Relaxed surfaces of SrLa5In6 (Immm)

Miller indices refer to the conventional cell with roughly a = 5.6 Å, b = 7.9 Å, c = 16.9 Å. A slab's termination, or an adsorbate's site, needn't be the most stable one. Unless it was free, the lattice is the bulk crystal's, which may come from another functional.

A (001) slab (12 In, 10 La and 2 Sr atoms), relaxed in r2SCAN with the first 8 atoms held:
24
Lattice="5.6164 0 0 0 7.9159 0 0 0 29.8633" pbc="T T F"
La 2.808 0 13.581
In 0 1.898 13.581
Sr 2.808 3.958 13.581
In 0 6.018 13.581
La 0 3.958 16.282
In 2.808 1.939 16.418
In 2.808 5.977 16.418
La 0 0 16.474
La 2.808 3.958 7.845
La 2.808 0 7.868
In 0 2.095 8.005
In 0 5.821 8.005
In 2.808 1.985 10.656
In 2.808 5.931 10.656
La 0 0 10.76
La 0 3.958 10.945
La 2.808 3.958 19.017
In 0 1.954 19.24
In 0 5.962 19.24
La 2.808 0 19.385
La 0 3.958 21.947
In 2.808 2.264 21.989
In 2.808 5.652 21.989
Sr 0 0 22.358

A (001) slab (12 In, 10 La and 2 Sr atoms), relaxed in r2SCAN:
24
Lattice="5.6164 0 0 0 7.9159 0 0 0 29.8866" pbc="T T F"
La 0 0 7.667
La 0 3.958 7.924
In 2.808 1.811 8.017
In 2.808 6.105 8.017
In 0 1.895 10.516
In 0 6.021 10.516
Sr 2.808 3.958 10.803
La 2.808 0 10.949
La 0 3.958 13.298
La 0 0 13.426
In 2.808 1.984 13.736
In 2.808 5.932 13.736
In 0 1.974 16.15
In 0 5.942 16.15
La 2.808 3.958 16.46
La 2.808 0 16.589
La 0 3.958 18.938
Sr 0 0 19.084
In 2.808 2.063 19.37
In 2.808 5.853 19.37
In 0 2.147 21.869
In 0 5.769 21.869
La 2.808 0 21.963
La 2.808 3.958 22.22

A (100) slab (24 In, 20 La and 4 Sr atoms), relaxed in r2SCAN with the first 24 atoms held:
48
Lattice="7.9159 0 0 0 16.9238 0 0 0 24.0647" pbc="T T F"
In 2.06 0 10.628
In 5.856 0 10.628
La 0 2.7 10.628
La 3.958 2.892 10.628
In 1.939 5.625 10.628
In 5.977 5.625 10.628
La 0 8.462 10.628
Sr 3.958 8.462 10.628
In 1.939 11.298 10.628
In 5.977 11.298 10.628
La 3.958 14.031 10.628
La 0 14.223 10.628
Sr 0 0 13.436
La 3.958 0 13.436
In 2.019 2.837 13.436
In 5.897 2.837 13.436
La 0 5.57 13.436
La 3.958 5.761 13.436
In 1.898 8.462 13.436
In 6.018 8.462 13.436
La 3.958 11.162 13.436
La 0 11.354 13.436
In 2.019 14.087 13.436
In 5.897 14.087 13.436
Sr 0 0 7.634
In 2.278 2.934 7.761
In 5.638 2.934 7.761
La 0 5.43 7.786
La 3.958 5.922 7.813
In 1.645 8.462 7.752
In 6.271 8.462 7.752
La 3.958 11.002 7.813
La 0 11.494 7.786
In 2.278 13.99 7.761
In 5.638 13.99 7.761
La 3.958 0 7.862
La 0 8.462 16.203
In 2.313 0 16.313
In 5.603 0 16.313
La 0 2.54 16.252
La 3.958 3.032 16.279
In 1.68 5.528 16.304
In 6.236 5.528 16.304
In 1.68 11.396 16.304
In 6.236 11.396 16.304
La 3.958 13.891 16.279
La 0 14.384 16.252
Sr 3.958 8.462 16.43

A (123) slab (24 In, 20 La and 4 Sr atoms), relaxed in r2SCAN with the first 24 atoms held:
48
Lattice="9.7548 0 0 -0.0219 13.7419 0 0 0 24.1791" pbc="T T F"
La 1.534 2.298 10.627
In 8.165 8.071 10.629
La 4.831 0.008 10.651
In 8.11 1.106 10.744
In 4.858 3.42 10.707
Sr 8.138 4.588 10.686
In 1.663 5.757 10.666
La 4.987 6.879 10.746
La 1.69 9.169 10.722
In 4.88 10.337 10.65
La 8.127 11.459 10.686
In 1.62 12.582 10.722
La 9.672 6.886 13.433
In 6.549 12.659 13.435
La 0.095 0.016 13.529
In 3.285 1.184 13.457
La 6.532 2.306 13.493
In 0.025 3.428 13.529
La 3.214 4.596 13.457
In 3.241 8.009 13.513
Sr 6.521 9.177 13.493
In 0.046 10.345 13.472
In 6.493 5.694 13.551
La 3.37 11.467 13.553
Sr 9.675 13.647 7.699
In 3.35 0.973 7.805
La 3.274 4.462 7.811
La 9.739 6.797 7.845
La 6.388 9.172 7.762
In 9.745 3.445 7.892
In 6.392 5.779 7.874
In 3.26 7.79 7.91
La 3.097 11.266 7.865
In 6.202 12.547 7.874
La 6.521 2.328 7.998
In 9.656 10.084 8.004
In 5.003 3.681 16.175
La 8.138 11.437 16.181
In 8.457 1.218 16.305
La 1.807 2.499 16.314
In 1.644 5.975 16.269
La 4.92 6.968 16.334
In 8.267 7.987 16.305
In 4.914 10.32 16.287
La 8.271 4.593 16.417
La 1.63 9.303 16.368
In 1.554 12.792 16.375
Sr 4.984 0.118 16.48
